Relaxed surfaces of KTiTe2 (Cm)

Miller indices refer to the conventional cell with roughly a = 7.1 Å, b = 12.4 Å, c = 8.4 Å, beta = 106.4°. A slab's termination, or an adsorbate's site, needn't be the most stable one. Unless it was free, the lattice is the bulk crystal's, which may come from another functional.

A (131) slab (12 K, 24 Te and 12 Ti atoms, net moment 12 μB), relaxed in r2SCAN+rVV10 with the first 24 atoms held:
48
Lattice="10.26 0 0 -4.9359 11.2927 0 0 0 25.3013" pbc="T T F"
Te 5.922 0.36 10.852
Te 4.267 4.052 10.906
Ti 1.738 5.245 10.931
Te 2.6 7.903 10.89
K 7.645 3.344 11.057
K 5.947 7.012 11.134
K 4.279 10.908 11.15
Ti 3.3 1.243 11.193
Ti -0.122 9.111 11.198
Te -2.749 9.998 11.26
Te 0.733 2.565 11.377
Te -0.912 6.33 11.378
Te 1.809 5.288 13.923
Te 3.424 1.538 13.962
Te 0.155 8.98 13.978
Ti -2.375 10.173 14.003
K 3.532 8.272 14.128
K 6.77 0.647 14.206
K 5.103 4.543 14.222
Ti 0.701 2.745 14.27
Te 8.334 3.633 14.331
Ti -0.813 6.17 14.265
Te 6.881 7.493 14.449
Te 5.235 11.257 14.45
Te 6.58 2.921 7.6
Te 5.012 6.693 7.609
Te 3.303 10.384 7.604
K -3.463 9.718 7.654
K -0.227 2.123 7.777
K -1.844 5.926 7.791
Te 1.492 5.12 8.085
Ti 5.804 0.288 8.186
Te 3.191 1.413 8.195
Te -0.103 8.901 8.233
Ti 4.113 4.156 8.278
Ti 2.521 7.714 8.271
Ti 8.609 3.737 16.959
Te 0.925 2.68 17.137
Te -0.743 6.401 17.135
Ti 6.879 7.589 17.09
Te -2.34 10.211 17.145
Ti 5.302 11.213 17.105
K 2.657 5.645 17.531
K 4.315 1.916 17.577
K 0.996 9.415 17.568
Te 7.752 1.168 17.66
Te 6.138 4.926 17.654
Te 4.386 8.648 17.686

A (010) slab (6 K, 12 Te and 6 Ti atoms, net moment 6 μB), relaxed in r2SCAN+rVV10 with the first 8 atoms held:
24
Lattice="7.1155 0 0 -2.3705 8.1171 0 0 0 25.9548" pbc="T T F"
Ti 4.64 8.116 11.772
Te 4.715 1.58 11.976
K 2.333 4.078 12.013
Te -0.002 6.62 11.95
K 5.891 4.078 13.942
Te 1.157 1.58 13.979
Te 3.556 6.62 14.005
Ti 1.082 8.116 14.183
K 2.343 3.967 7.329
Te 5.039 1.411 7.627
Te -0.249 6.804 7.643
Ti 7.108 0.003 8.515
K -1.13 4.088 9.702
Ti 3.721 0.038 9.826
Te 3.435 6.293 9.916
Te 1.342 1.732 9.977
Te 4.9 1.732 15.978
Te -0.123 6.293 16.039
Ti 0.164 0.038 16.128
K 2.428 4.088 16.253
Ti 3.55 0.003 17.44
Te 1.481 1.411 18.327
Te 3.309 6.804 18.312
K 5.901 3.967 18.626

A (10-1) slab (12 K, 24 Te and 12 Ti atoms, net moment 12 μB), relaxed in r2SCAN+rVV10 with the first 24 atoms held:
48
Lattice="9.4023 0 0 0 12.324 0 0 0 25.3244" pbc="T T F"
Te 7.509 2.054 10.851
Te 7.509 10.27 10.851
Ti 9.348 4.287 11.032
Te 7.305 6.162 10.985
Ti 9.348 8.037 11.032
K 4.698 4.046 11.078
K 4.698 8.278 11.078
K 4.725 0 11.194
Ti 0.092 0 11.313
Te 1.948 2.08 11.324
Te 1.948 10.244 11.324
Te 1.987 6.162 11.401
Te 9.305 4.108 13.923
Te 9.305 8.216 13.923
Te 9.1 0 14.057
Ti 1.741 1.875 14.103
K 6.494 2.116 14.15
K 6.494 10.208 14.15
Ti 1.741 10.449 14.103
K 6.52 6.162 14.266
Te 3.743 4.082 14.395
Ti 1.887 6.162 14.385
Te 3.743 8.242 14.395
Te 3.783 0 14.473
Te 5.677 0 7.645
Te 5.801 4.12 7.643
Te 5.801 8.204 7.643
K 2.899 2.075 7.718
K 2.899 10.249 7.718
K 2.927 6.162 7.812
Te 0.136 0 8.119
Ti 7.548 1.983 8.201
Te 0.123 4.122 8.177
Te 0.123 8.202 8.177
Ti 7.548 10.341 8.201
Ti 7.612 6.162 8.355
Ti 3.613 4.218 17.023
Ti 3.613 8.106 17.023
Ti 3.655 0 17.138
Te 1.687 2.066 17.085
Te 1.687 10.258 17.085
Te 1.614 6.162 17.224
K 8.294 4.07 17.512
K 8.294 8.254 17.512
K 8.278 0 17.661
Te 5.402 2.092 17.693
Te 5.47 6.162 17.711
Te 5.402 10.232 17.693

A (110) slab (6 K, 12 Te and 6 Ti atoms, net moment 6 μB), relaxed in r2SCAN+rVV10 with the first 10 atoms held:
24
Lattice="7.1153 0 0 -1.1853 8.3727 0 0 0 26.8238" pbc="T T F"
K 4.781 4.911 11.195
Te -0.001 7.425 11.763
Ti 3.66 0.547 11.957
Te 5.958 2.018 12.568
K 1.221 4.473 13.07
Te 3.557 6.922 13.754
Ti -1.08 8.311 14.297
Te 2.38 1.541 14.475
K 4.67 3.954 15.122
Te 0.005 6.178 15.696
Te 1.435 0.447 7.67
Te 5.639 2.989 8.381
K 1.057 5.489 8.411
Ti 3.6 1.369 8.828
Te 3.653 7.611 9.738
Ti 6.96 1.072 10.052
Te 2.24 2.664 10.661
Ti 2.285 7.831 16.014
Te 5.728 1.21 16.47
K 1.29 3.201 17.508
Ti 5.687 7.457 17.497
Te 3.541 5.972 17.951
Te 1.34 0.09 19.301
K 4.705 0.521 19.886
